Relaxed point defects in Mo4N3 (Imm2)

Each is one defect in a periodic cell, named by the atoms that it adds and removes. Nearby atoms may have rearranged, and its site needn't be the most stable one. Unless it was free, the lattice is the bulk crystal's, which may come from another functional.

O in place of one N atom (Mo48N35O), relaxed in r2SCAN:
84
Lattice="0 -7.0982 -7.4926 8.5649 7.0982 0 17.1298 14.1965 14.9853" pbc="T T T"
Mo 1.46 -5.027 -6.187
Mo 5.709 -0.001 -4.869
N 2.859 -2.126 -4.588
N 5.71 -2.126 -4.599
N 8.565 2.118 -4.614
Mo 1.419 -3.549 -3.752
N 4.282 0 -3.271
N 7.137 0 -3.274
Mo 2.854 -1.445 -2.452
Mo 5.709 -1.446 -2.453
Mo 5.71 1.445 -2.452
Mo 8.565 1.442 -2.45
Mo 7.137 3.549 -1.134
Mo 9.993 3.549 -1.134
N 7.134 1.421 -0.851
N 9.996 1.421 -0.851
N 9.996 5.677 -0.851
N 4.277 1.424 -0.849
N 12.853 5.674 -0.849
Mo 11.416 7.099 0.012
Mo 14.279 7.097 0.012
N 5.709 3.549 0.47
N 8.565 3.549 0.462
N 11.42 3.549 0.47
Mo 4.28 2.103 1.294
Mo 7.14 2.102 1.291
Mo 9.989 2.102 1.291
Mo 7.14 4.996 1.291
Mo 9.989 4.996 1.291
Mo 12.85 4.995 1.294
Mo 8.565 7.093 2.623
Mo 11.42 7.097 2.623
Mo 14.274 7.1 2.623
Mo 17.13 7.103 2.623
N 8.565 4.966 2.892
N 11.42 4.972 2.894
N 14.27 4.972 2.905
N 11.424 9.225 2.905
N 14.275 9.225 2.894
N 17.13 9.23 2.892
Mo 12.85 10.647 3.752
Mo 15.698 10.647 3.751
Mo 18.562 10.647 3.751
Mo 21.41 10.647 3.752
N 9.993 7.098 4.219
N 12.847 7.098 4.221
N 15.701 7.098 4.219
Mo 8.565 5.647 5.037
Mo 11.42 5.653 5.039
Mo 14.275 5.653 5.04
Mo 11.419 8.544 5.04
Mo 14.274 8.544 5.039
Mo 17.13 8.549 5.037
Mo 15.685 10.647 6.323
Mo 18.575 10.647 6.323
Mo 12.851 10.647 6.36
Mo 21.409 10.647 6.36
N 12.853 8.523 6.644
N 15.708 8.537 6.645
N 18.552 8.537 6.645
N 15.708 12.758 6.645
N 18.552 12.758 6.645
N 21.407 12.772 6.644
Mo 17.13 7.118 7.499
Mo 17.13 14.177 7.499
Mo 19.981 14.196 7.505
Mo 22.844 14.197 7.505
O 17.13 10.647 7.938
N 14.278 10.647 7.964
N 19.982 10.647 7.964
Mo 12.85 9.201 8.787
Mo 15.67 9.169 8.798
Mo 15.67 12.125 8.798
Mo 18.59 12.125 8.798
Mo 21.41 12.093 8.787
Mo 19.985 14.198 10.116
N 17.13 12.079 10.372
N 19.985 16.323 10.387
N 22.835 16.323 10.397
Mo 15.711 10.647 11.233
N 18.558 14.197 11.711
Mo 17.13 12.755 12.535
Mo 19.985 15.642 12.532
N 24.264 19.873 14.134

One interstitial He atom (HeMo32N24), relaxed in r2SCAN with the lattice free:
57
Lattice="5.7199 7.1286 0.0128 5.7167 -7.1268 -0.0161 -5.7163 -0.0161 -7.519" pbc="T T T"
Mo 5.72 -0.016 -7.51
Mo -0.012 -0.219 -7.423
N 0.001 -3.601 -7.048
N 2.863 -3.588 -7.039
N 2.859 3.538 -7.024
N 0.001 3.68 -6.976
Mo 1.427 -5.036 -6.22
Mo -1.432 -2.133 -6.22
Mo 1.432 -2.131 -6.222
Mo 4.279 -2.113 -6.214
Mo 4.294 2.092 -6.206
Mo 1.441 5.013 -6.199
Mo -1.461 2.101 -6.127
Mo 1.463 2.104 -6.123
Mo -2.851 -0.012 -4.889
Mo 0.002 -0.03 -4.862
Mo 2.854 -0.009 -4.891
Mo 5.72 -0.011 -4.884
N 2.843 -4.999 -4.62
N 0.001 -2.162 -4.585
N 2.859 -2.153 -4.598
N 5.719 -2.144 -4.598
N 0.002 2.118 -4.566
N 2.879 2.129 -4.604
N 5.721 2.123 -4.595
N 2.862 4.974 -4.583
Mo 1.426 -3.565 -3.756
Mo 4.294 -3.546 -3.741
Mo 1.428 3.581 -3.723
Mo 4.297 3.562 -3.741
N -1.428 -0.018 -3.277
N 1.432 -0.016 -3.276
N 4.285 -0.019 -3.298
N 7.154 -0.021 -3.301
Mo 2.896 -5.685 -2.498
Mo 2.853 -1.474 -2.466
Mo 5.719 -1.481 -2.469
Mo 2.831 1.442 -2.477
Mo 5.723 1.4 -2.454
Mo 2.867 5.652 -2.45
Mo 0 -1.465 -2.444
Mo 0.003 1.446 -2.438
Mo 4.283 -3.583 -1.131
Mo 7.152 -3.582 -1.13
Mo 7.164 3.55 -1.105
Mo 4.277 3.55 -1.101
N 4.157 1.411 -0.958
N 7.296 1.418 -0.977
N 4.306 -5.712 -0.852
N 4.271 -1.462 -0.85
N 7.16 -1.454 -0.846
N 1.435 -1.422 -0.843
N 1.415 1.417 -0.836
N 4.281 5.706 -0.829
He 5.737 1.908 -0.081
Mo 2.862 -0.011 -0.02
Mo 8.571 -0.007 -0.023

Cu in place of one Mo atom (CuMo47N36), relaxed in r2SCAN:
84
Lattice="0 -7.0982 -7.4926 8.5649 7.0982 0 17.1298 14.1965 14.9853" pbc="T T T"
Mo 1.412 -4.995 -6.194
Mo 5.715 0 -4.897
N 2.855 -2.127 -4.595
N 5.72 -2.13 -4.604
N 8.565 2.136 -4.59
Mo 9.994 3.551 -3.739
N 4.292 0 -3.29
N 7.146 0 -3.292
Mo 2.869 -1.459 -2.459
Mo 5.722 -1.444 -2.457
Mo 5.722 1.444 -2.457
Mo 8.565 1.446 -2.441
Mo 7.135 3.558 -1.122
Mo 9.995 3.558 -1.122
N 4.28 1.424 -0.853
N 10.057 5.653 -0.882
N 12.845 5.674 -0.853
N 7.136 1.418 -0.842
N 9.994 1.418 -0.842
Mo 2.858 0 -0.036
Mo 14.259 7.098 0.002
Cu 8.565 7.098 0.051
N 5.706 3.556 0.472
N 8.565 3.571 0.476
N 11.424 3.556 0.472
Mo 4.278 2.109 1.29
Mo 7.136 2.099 1.301
Mo 9.993 2.099 1.301
Mo 7.153 4.995 1.298
Mo 9.977 4.995 1.298
Mo 12.843 4.989 1.29
Mo 8.565 7.098 2.613
Mo 11.414 7.098 2.595
Mo 14.275 7.098 2.615
N 8.565 4.962 2.903
N 11.41 4.968 2.889
N 14.275 4.971 2.897
N 11.41 9.228 2.889
N 14.275 9.225 2.897
N 17.13 9.222 2.918
Mo 12.847 10.647 3.753
Mo 15.701 10.645 3.753
Mo 18.559 10.645 3.753
N 9.984 7.098 4.2
N 12.838 7.098 4.202
N 15.714 7.098 4.229
Mo 14.261 5.64 5.033
Mo 11.408 5.655 5.035
Mo 11.408 8.542 5.035
Mo 14.261 8.557 5.033
Mo 8.565 5.652 5.052
Mo 17.13 8.519 5.084
Mo 12.847 10.647 6.364
Mo 15.7 10.639 6.37
Mo 18.56 10.639 6.37
N 12.85 8.522 6.639
N 15.638 8.543 6.611
N 18.622 8.543 6.611
N 21.415 12.773 6.639
N 15.701 12.779 6.651
N 18.558 12.779 6.651
Mo 14.271 7.098 7.456
Mo 17.13 14.196 7.51
Mo 20.001 14.196 7.495
N 14.271 10.64 7.964
N 17.13 10.625 7.968
N 19.989 10.64 7.964
Mo 12.852 9.207 8.783
Mo 15.718 9.202 8.791
Mo 15.701 12.097 8.793
Mo 18.558 12.097 8.793
Mo 21.417 12.088 8.783
Mo 17.13 14.196 10.12
Mo 19.984 14.196 10.107
N 17.13 12.073 10.411
N 19.984 16.323 10.39
N 22.85 16.327 10.381
Mo 21.412 17.746 11.246
Mo 24.266 17.748 11.246
N 18.545 14.196 11.722
Mo 19.999 15.655 12.526
Mo 17.13 12.776 12.577
Mo 21.412 17.746 13.857
N 24.203 19.85 14.104

Cu in place of one N atom (CuMo48N35), relaxed in r2SCAN:
84
Lattice="0 -7.0982 -7.4926 8.5649 7.0982 0 17.1298 14.1965 14.9853" pbc="T T T"
Mo 1.537 -5.011 -6.31
Mo 5.72 0.015 -4.882
N 2.903 -2.084 -4.63
N 5.729 -2.118 -4.604
Cu 8.568 2.273 -4.521
Mo 1.655 -3.444 -3.646
N 4.298 0.014 -3.281
N 7.167 -0.003 -3.265
Mo 5.717 -1.443 -2.459
Mo 5.725 1.465 -2.451
Mo 2.879 -1.422 -2.446
Mo 8.568 1.369 -2.308
Mo 7.148 3.55 -1.097
Mo 9.988 3.551 -1.096
Mo 12.841 3.552 -1.142
N 4.286 1.428 -0.861
N 7.11 1.408 -0.798
N 10.026 1.409 -0.799
N 10 5.678 -0.829
N 12.865 5.681 -0.85
Mo 5.71 -0.002 -0.007
Mo 11.435 7.086 -0.01
N 5.708 3.548 0.469
N 8.568 3.541 0.502
N 11.428 3.548 0.469
Mo 4.304 2.111 1.278
Mo 7.148 2.086 1.311
Mo 9.988 2.086 1.311
Mo 7.142 4.98 1.296
Mo 9.993 4.98 1.296
Mo 12.829 5 1.275
Mo 8.568 7.026 2.619
Mo 11.415 7.113 2.61
Mo 14.259 7.106 2.596
N 8.568 4.931 2.908
N 11.406 4.98 2.889
N 14.232 5.014 2.863
N 11.462 9.239 2.877
N 14.293 9.223 2.893
N 17.133 9.217 2.909
Mo 4.327 3.556 3.718
Mo 12.809 3.556 3.719
Mo 15.69 10.641 3.753
Mo 18.575 10.641 3.752
N 9.968 7.095 4.227
N 12.837 7.113 4.211
N 15.689 7.096 4.213
Mo 11.419 5.655 5.033
Mo 14.256 5.677 5.046
Mo 17.133 8.534 5.024
Mo 11.412 8.563 5.041
Mo 14.274 8.551 5.027
Mo 8.568 5.64 5.054
Mo 18.56 10.65 6.355
Mo 15.706 10.651 6.356
N 12.85 8.525 6.633
N 15.714 8.507 6.614
N 18.552 8.506 6.615
N 21.4 12.78 6.643
N 15.702 12.766 6.652
N 18.564 12.765 6.651
Mo 11.423 7.095 7.486
Mo 22.833 14.184 7.483
Mo 17.135 14.152 7.555
N 14.25 10.669 7.945
N 20.015 10.669 7.945
N 17.133 10.606 7.96
Mo 15.599 9.184 8.675
Mo 12.832 9.21 8.771
Mo 15.705 12.089 8.79
Mo 18.561 12.089 8.79
Mo 21.436 12.098 8.767
Mo 17.133 14.177 10.129
Mo 20.006 14.204 10.089
N 17.132 12.027 10.434
N 19.973 16.322 10.386
N 22.804 16.337 10.369
Mo 15.481 10.752 11.338
N 18.576 14.194 11.705
Mo 17.133 12.742 12.53
Mo 19.991 15.649 12.52
Mo 21.424 17.749 13.843
N 24.266 19.874 14.156
Mo 17.132 14.18 14.962

Ir in place of one Mo atom (IrMo47N36), relaxed in r2SCAN:
84
Lattice="0 -7.0982 -7.4926 8.5649 7.0982 0 17.1298 14.1965 14.9853" pbc="T T T"
Mo 1.429 -5.037 -6.209
Mo 5.7 0.002 -4.874
N 2.854 -2.127 -4.603
N 5.72 -2.121 -4.607
N 8.568 2.134 -4.565
Mo 10.005 3.54 -3.754
N 4.28 0.002 -3.28
N 7.123 0.002 -3.26
Mo 2.874 -1.458 -2.467
Mo 5.712 -1.445 -2.451
Mo 5.712 1.448 -2.451
Mo 8.568 1.443 -2.432
Mo 7.139 3.549 -1.144
Mo 9.996 3.549 -1.144
N 10.075 5.622 -0.911
N 4.284 1.42 -0.847
N 7.136 1.421 -0.839
N 10 1.42 -0.839
N 12.848 5.681 -0.847
Mo 2.796 0.002 -0.02
Mo 14.276 7.1 0.007
Ir 8.569 7.1 0.194
N 5.718 3.558 0.478
N 8.568 3.571 0.455
N 11.418 3.558 0.478
Mo 4.281 2.112 1.293
Mo 7.142 2.111 1.295
Mo 9.994 2.111 1.295
Mo 7.142 5.04 1.283
Mo 9.994 5.041 1.283
Mo 12.846 4.989 1.293
Mo 11.437 7.1 2.618
Mo 14.281 7.1 2.614
Mo 8.568 7.1 2.718
N 8.568 4.968 2.928
N 11.416 4.977 2.886
N 14.282 4.971 2.89
N 11.416 9.222 2.886
N 14.282 9.229 2.89
N 17.133 9.231 2.909
Mo 7.132 3.561 3.738
Mo 10.005 3.562 3.738
Mo 12.85 10.649 3.764
N 10.013 7.1 4.232
N 12.855 7.1 4.213
N 15.715 7.1 4.217
Mo 14.262 5.641 5.025
Mo 11.424 5.653 5.042
Mo 11.424 8.547 5.042
Mo 14.262 8.559 5.025
Mo 8.568 5.659 5.061
Mo 17.133 8.528 5.066
Mo 15.704 10.651 6.349
Mo 18.561 10.651 6.349
Mo 12.85 10.649 6.372
N 12.852 8.519 6.646
N 15.626 8.576 6.582
N 18.64 8.578 6.581
N 21.417 12.779 6.645
N 15.701 12.779 6.654
N 18.564 12.779 6.654
Mo 14.334 7.1 7.472
Mo 17.132 14.198 7.511
Mo 19.991 14.198 7.499
N 17.133 10.629 7.947
N 14.283 10.641 7.971
N 19.983 10.642 7.971
Mo 12.854 9.21 8.786
Mo 15.707 9.16 8.776
Mo 15.706 12.089 8.788
Mo 18.559 12.089 8.788
Mo 21.419 12.088 8.786
Mo 17.133 14.198 10.121
Mo 19.984 14.198 10.106
N 17.133 12.066 10.402
N 19.984 16.327 10.383
N 22.85 16.321 10.379
Mo 24.262 17.736 11.23
Mo 21.415 17.747 11.257
N 18.55 14.198 11.71
Mo 20.004 15.658 12.518
Mo 17.133 12.771 12.559
Mo 21.415 17.747 13.864
N 24.191 19.82 14.075

Ir in place of one N atom (IrMo48N35), relaxed in r2SCAN:
84
Lattice="0 -7.0982 -7.4926 8.5649 7.0982 0 17.1298 14.1965 14.9853" pbc="T T T"
Mo 1.568 -5.01 -6.343
Mo 5.713 0.016 -4.883
N 2.938 -2.074 -4.64
N 5.739 -2.108 -4.61
Ir 8.569 2.408 -4.459
Mo 10.374 3.644 -3.573
N 4.289 0.013 -3.281
N 7.147 -0.023 -3.258
Mo 5.716 -1.447 -2.458
Mo 2.886 -1.391 -2.434
Mo 5.705 1.452 -2.441
Mo 8.568 1.34 -2.294
Mo 12.83 3.551 -1.154
Mo 7.154 3.541 -1.07
Mo 9.982 3.542 -1.07
N 4.285 1.429 -0.866
N 12.868 5.675 -0.853
N 7.114 1.401 -0.792
N 10.022 1.402 -0.793
N 9.997 5.682 -0.823
Mo 11.441 7.086 -0.009
Mo 14.282 7.08 -0.008
N 5.714 3.548 0.47
N 8.568 3.543 0.524
N 11.422 3.548 0.47
Mo 4.325 2.104 1.263
Mo 7.154 2.082 1.313
Mo 9.982 2.082 1.313
Mo 7.147 4.987 1.303
Mo 9.988 4.988 1.303
Mo 12.82 5.004 1.271
Mo 8.568 7.072 2.589
Mo 11.423 7.115 2.609
Mo 14.263 7.103 2.593
N 8.568 4.952 2.915
N 11.396 4.99 2.883
N 14.197 5.024 2.854
N 11.54 9.231 2.856
N 14.314 9.215 2.89
N 17.133 9.213 2.914
Mo 4.399 3.544 3.693
Mo 12.737 3.545 3.694
Mo 15.71 10.637 3.752
Mo 18.555 10.637 3.751
N 9.988 7.075 4.235
N 12.846 7.112 4.211
N 15.686 7.082 4.218
Mo 11.42 5.651 5.034
Mo 17.133 8.534 5.024
Mo 14.282 8.556 5.028
Mo 8.568 5.633 5.055
Mo 14.249 5.706 5.058
Mo 11.431 8.551 5.052
Mo 15.699 10.652 6.349
Mo 18.566 10.651 6.348
N 12.851 8.526 6.627
N 15.714 8.502 6.611
N 18.552 8.502 6.611
N 18.563 12.755 6.65
N 21.397 12.773 6.64
N 15.702 12.756 6.651
Mo 19.981 14.179 7.485
Mo 22.826 14.183 7.483
Mo 17.135 14.137 7.57
N 17.133 10.596 7.92
N 14.234 10.668 7.931
N 20.031 10.668 7.931
Mo 15.568 9.187 8.643
Mo 12.811 9.203 8.756
Mo 15.696 12.089 8.791
Mo 18.57 12.089 8.791
Mo 21.445 12.103 8.763
Mo 17.133 14.169 10.127
Mo 20.003 14.201 10.086
N 22.726 16.329 10.348
N 17.133 12.084 10.407
N 19.952 16.314 10.383
Mo 23.893 17.84 11.411
N 18.58 14.18 11.71
Mo 17.133 12.726 12.526
Mo 19.983 15.654 12.52
Mo 21.435 17.748 13.832
N 24.268 19.878 14.162
Mo 17.132 14.17 14.953

Ga in place of one Mo atom (GaMo47N36), relaxed in r2SCAN:
84
Lattice="0 -7.0982 -7.4926 8.5649 7.0982 0 17.1298 14.1965 14.9853" pbc="T T T"
Mo 1.423 -4.965 -6.2
Mo 5.72 0 -4.896
N 2.855 -2.124 -4.592
N 5.713 -2.134 -4.593
N 8.565 2.136 -4.609
Mo 1.432 -3.543 -3.74
N 4.292 0 -3.292
N 7.148 0 -3.292
Mo 2.865 -1.453 -2.455
Mo 5.725 -1.444 -2.462
Mo 5.725 1.444 -2.462
Mo 8.565 1.443 -2.449
Mo 7.132 3.552 -1.121
Mo 9.998 3.552 -1.121
N 4.295 1.436 -0.86
N 10.05 5.663 -0.851
N 12.86 5.663 -0.86
N 7.141 1.417 -0.847
N 9.989 1.417 -0.847
Mo 2.943 0 -0.023
Mo 5.7 0 -0.003
Ga 8.565 7.098 0.009
N 5.708 3.549 0.472
N 11.422 3.549 0.472
N 8.565 3.558 0.473
Mo 4.281 2.103 1.292
Mo 7.137 2.093 1.301
Mo 9.993 2.093 1.301
Mo 7.142 4.965 1.292
Mo 9.988 4.965 1.292
Mo 12.846 4.995 1.292
Mo 8.565 7.098 2.598
Mo 11.41 7.098 2.596
Mo 14.274 7.098 2.617
N 8.565 4.962 2.884
N 11.417 4.964 2.899
N 14.275 4.974 2.901
N 11.417 9.232 2.899
N 14.275 9.222 2.901
N 17.13 9.219 2.922
Mo 12.847 10.647 3.749
Mo 15.698 10.641 3.753
Mo 18.562 10.641 3.753
N 9.982 7.098 4.2
N 12.838 7.098 4.201
N 15.705 7.098 4.226
Mo 14.265 5.645 5.038
Mo 8.565 5.655 5.044
Mo 11.405 5.655 5.03
Mo 11.405 8.542 5.03
Mo 14.265 8.552 5.038
Mo 17.13 8.512 5.084
Mo 12.847 10.647 6.355
Mo 15.697 10.644 6.372
Mo 18.563 10.644 6.372
N 12.835 8.534 6.632
N 15.645 8.534 6.642
N 18.615 8.534 6.642
N 15.706 12.779 6.646
N 18.553 12.779 6.646
N 21.4 12.761 6.632
Mo 11.43 7.098 7.49
Mo 14.187 7.098 7.47
Mo 17.13 14.196 7.505
N 14.273 10.647 7.965
N 17.13 10.639 7.966
N 19.987 10.647 7.965
Mo 12.849 9.202 8.785
Mo 15.706 9.231 8.785
Mo 15.702 12.103 8.794
Mo 18.558 12.103 8.794
Mo 21.414 12.093 8.785
Mo 17.13 14.196 10.12
Mo 19.985 14.196 10.11
N 17.13 12.076 10.415
N 19.985 16.32 10.394
N 22.843 16.331 10.392
Mo 15.698 10.653 11.246
Mo 21.412 17.746 11.242
N 18.555 14.196 11.718
Mo 19.995 15.65 12.53
Mo 17.13 12.783 12.577
Mo 21.412 17.746 13.847
N 24.21 19.859 14.134

Ga in place of one N atom (GaMo48N35), relaxed in r2SCAN:
84
Lattice="0 -7.0982 -7.4926 8.5649 7.0982 0 17.1298 14.1965 14.9853" pbc="T T T"
Mo 1.566 -5.006 -6.318
Mo 5.714 0.013 -4.884
N 2.912 -2.075 -4.634
N 5.731 -2.122 -4.606
Ga 8.568 2.268 -4.542
Mo 1.684 -3.431 -3.637
N 4.297 0.016 -3.282
N 7.151 -0.015 -3.261
Mo 5.717 -1.443 -2.459
Mo 5.718 1.462 -2.452
Mo 2.883 -1.414 -2.442
Mo 8.568 1.361 -2.307
Mo 7.146 3.552 -1.091
Mo 9.99 3.552 -1.092
Mo 12.838 3.552 -1.147
N 4.286 1.428 -0.864
N 12.866 5.679 -0.853
N 7.103 1.411 -0.803
N 10.033 1.411 -0.804
N 10.001 5.68 -0.826
Mo 0.002 -0.011 -0.015
Mo 11.443 7.081 -0.005
Mo 14.272 7.092 -0.006
N 5.709 3.546 0.468
N 8.568 3.541 0.504
N 11.427 3.546 0.467
Mo 4.314 2.109 1.276
Mo 7.149 2.086 1.31
Mo 9.987 2.086 1.31
Mo 7.139 4.976 1.294
Mo 9.996 4.976 1.294
Mo 12.827 5.002 1.273
Mo 8.568 6.992 2.62
Mo 11.421 7.111 2.609
Mo 14.261 7.109 2.599
N 8.568 4.921 2.913
N 11.404 4.977 2.886
N 14.224 5.024 2.859
N 11.481 9.234 2.872
N 14.298 9.227 2.896
N 17.133 9.211 2.907
Mo 4.33 3.557 3.717
Mo 12.806 3.557 3.717
Mo 15.703 10.637 3.756
Mo 18.562 10.637 3.756
N 9.984 7.084 4.232
N 12.838 7.114 4.211
N 15.689 7.096 4.214
Mo 11.419 5.655 5.034
Mo 17.133 8.537 5.029
Mo 11.417 8.56 5.04
Mo 14.276 8.551 5.029
Mo 8.568 5.634 5.058
Mo 14.252 5.684 5.051
Mo 15.703 10.652 6.354
Mo 18.563 10.652 6.354
N 12.85 8.526 6.629
N 15.712 8.507 6.61
N 18.553 8.507 6.61
N 21.4 12.777 6.639
N 15.701 12.766 6.657
N 18.565 12.765 6.656
Mo 19.992 14.19 7.487
Mo 22.824 14.18 7.487
Mo 17.134 14.144 7.559
N 14.24 10.675 7.94
N 20.025 10.676 7.94
N 17.133 10.613 7.953
Mo 15.57 9.19 8.667
Mo 12.822 9.208 8.769
Mo 15.702 12.09 8.792
Mo 18.564 12.09 8.792
Mo 21.438 12.1 8.766
Mo 17.133 14.176 10.128
Mo 20.005 14.207 10.092
N 17.133 12.046 10.441
N 19.968 16.325 10.388
N 22.784 16.332 10.365
Mo 15.451 10.765 11.348
N 18.576 14.195 11.707
Mo 17.133 12.746 12.535
Mo 19.989 15.649 12.522
Mo 21.427 17.749 13.838
N 24.265 19.876 14.159

Sc in place of one Mo atom (Mo47N36Sc), relaxed in r2SCAN:
84
Lattice="0 -7.0982 -7.4926 8.5649 7.0982 0 17.1298 14.1965 14.9853" pbc="T T T"
Mo 1.423 -4.99 -6.196
Mo 5.714 -0.007 -4.88
Mo 8.568 0.006 -4.899
N 2.845 -2.12 -4.597
N 5.709 -2.135 -4.593
N 8.568 2.119 -4.612
Mo 1.475 -3.498 -3.774
Mo 12.826 3.548 -3.73
N 4.277 -0.007 -3.283
N 7.115 -0.004 -3.28
Mo 2.859 -1.444 -2.454
Mo 5.715 -1.444 -2.456
Mo 5.696 1.435 -2.451
Sc 8.568 1.419 -2.454
Mo 7.139 3.557 -1.109
Mo 9.997 3.557 -1.109
N 4.27 1.423 -0.843
N 7.107 1.406 -0.782
N 10.029 1.406 -0.782
N 9.995 5.678 -0.848
N 12.862 5.679 -0.844
Mo 2.855 0.004 0.003
Mo 5.69 0.012 0
Mo 8.568 0.015 -0.006
N 5.706 3.553 0.476
N 8.568 3.553 0.466
N 11.43 3.553 0.476
Mo 4.279 2.102 1.297
Mo 7.132 2.102 1.298
Mo 10.004 2.102 1.298
Mo 7.139 4.99 1.299
Mo 9.996 4.991 1.299
Mo 12.843 4.986 1.294
Mo 11.422 7.092 2.613
Mo 14.277 7.103 2.612
Mo 17.133 7.102 2.606
N 8.568 4.98 2.895
N 11.426 4.964 2.899
N 14.291 4.978 2.895
N 11.418 9.224 2.899
N 14.28 9.233 2.906
N 17.133 9.231 2.891
Mo 15.716 10.639 3.755
Mo 18.549 10.64 3.754
N 10.02 7.094 4.213
N 12.859 7.091 4.209
N 15.708 7.106 4.21
Mo 8.567 5.623 5.039
Mo 11.421 5.654 5.036
Mo 14.276 5.654 5.039
Mo 11.44 8.532 5.041
Mo 14.275 8.547 5.035
Mo 17.133 8.548 5.034
Mo 12.849 10.649 6.371
Mo 15.701 10.645 6.368
Mo 18.564 10.645 6.368
N 12.866 8.522 6.65
N 15.708 8.521 6.643
N 18.557 8.521 6.643
N 15.715 12.785 6.639
N 18.55 12.785 6.639
N 21.404 12.777 6.648
Mo 11.446 7.109 7.492
Mo 14.28 7.102 7.495
Mo 17.133 7.108 7.491
N 14.277 10.656 7.967
N 17.133 10.655 7.958
N 19.989 10.656 7.966
Mo 12.856 9.201 8.79
Mo 15.713 9.206 8.789
Mo 15.703 12.1 8.767
Mo 18.562 12.1 8.767
Mo 21.422 12.085 8.787
Mo 19.988 14.201 10.104
N 17.133 12.058 10.398
N 19.985 16.331 10.398
N 22.848 16.322 10.392
Mo 15.66 10.698 11.211
Mo 21.439 17.745 11.256
N 18.557 14.204 11.703
Mo 17.133 12.762 12.529
Mo 19.991 15.645 12.528
Mo 21.417 17.747 13.864
N 24.271 19.875 14.138

Sc in place of one N atom (Mo48N35Sc), relaxed in r2SCAN:
84
Lattice="0 -7.0982 -7.4926 8.5649 7.0982 0 17.1298 14.1965 14.9853" pbc="T T T"
Mo 1.645 -5.119 -6.359
Mo 5.704 0.002 -4.878
Mo 8.568 0.016 -4.882
N 2.93 -2.088 -4.651
N 5.737 -2.118 -4.595
Mo 10.415 3.614 -3.498
N 4.289 0.001 -3.271
N 7.173 0.036 -3.279
Mo 5.73 -1.452 -2.453
Mo 2.892 -1.42 -2.426
Mo 5.703 1.447 -2.432
Mo 8.568 1.424 -2.374
Mo 7.154 3.547 -1.046
Mo 9.981 3.547 -1.045
N 4.29 1.414 -0.855
N 7.115 1.409 -0.798
N 10.021 1.41 -0.799
N 10.003 5.667 -0.815
N 12.881 5.658 -0.85
Mo 11.446 7.046 -0.007
Mo 14.28 7.09 -0.002
N 5.709 3.548 0.481
N 8.568 3.541 0.542
N 11.426 3.548 0.481
Mo 4.333 2.101 1.287
Mo 7.155 2.083 1.324
Mo 9.981 2.083 1.324
Mo 7.148 4.993 1.315
Mo 9.987 4.993 1.316
Mo 12.828 4.997 1.277
Mo 11.432 7.1 2.614
Mo 14.26 7.094 2.604
N 14.205 5.011 2.842
N 8.568 4.973 2.913
N 11.398 4.98 2.898
N 11.515 9.207 2.884
N 14.315 9.213 2.901
N 17.133 9.227 2.913
Mo 4.386 3.543 3.705
Mo 12.75 3.543 3.705
Mo 15.716 10.643 3.766
Mo 18.549 10.643 3.766
N 9.963 7.134 4.213
N 12.847 7.099 4.221
N 15.691 7.069 4.205
Mo 11.406 5.646 5.04
Mo 8.568 5.663 5.04
Mo 14.28 8.537 5.034
Mo 17.133 8.528 5.007
Mo 14.244 5.678 5.066
Mo 11.432 8.545 5.061
Mo 12.844 10.643 6.345
Mo 15.706 10.638 6.363
Mo 18.56 10.638 6.363
N 12.845 8.512 6.638
N 15.728 8.497 6.576
N 18.537 8.496 6.576
N 21.384 12.756 6.643
N 15.714 12.763 6.659
N 18.552 12.763 6.659
Mo 22.82 14.144 7.487
Mo 17.133 14.171 7.521
Mo 19.985 14.189 7.49
N 14.225 10.657 7.932
N 20.04 10.657 7.932
N 17.133 10.573 7.98
Mo 15.49 9.077 8.627
Mo 12.803 9.199 8.779
Mo 15.669 12.074 8.79
Mo 18.597 12.074 8.791
Mo 21.437 12.095 8.77
Mo 17.133 14.16 10.112
Mo 20.005 14.192 10.096
Sc 17.133 9.964 10.162
N 17.133 12.128 10.344
N 19.95 16.312 10.394
N 22.75 16.306 10.376
Mo 23.851 17.81 11.487
N 18.575 14.167 11.698
Mo 17.133 12.716 12.534
Mo 19.986 15.635 12.527
Mo 21.421 17.742 13.837
N 24.263 19.863 14.171
Mo 17.132 14.181 14.934
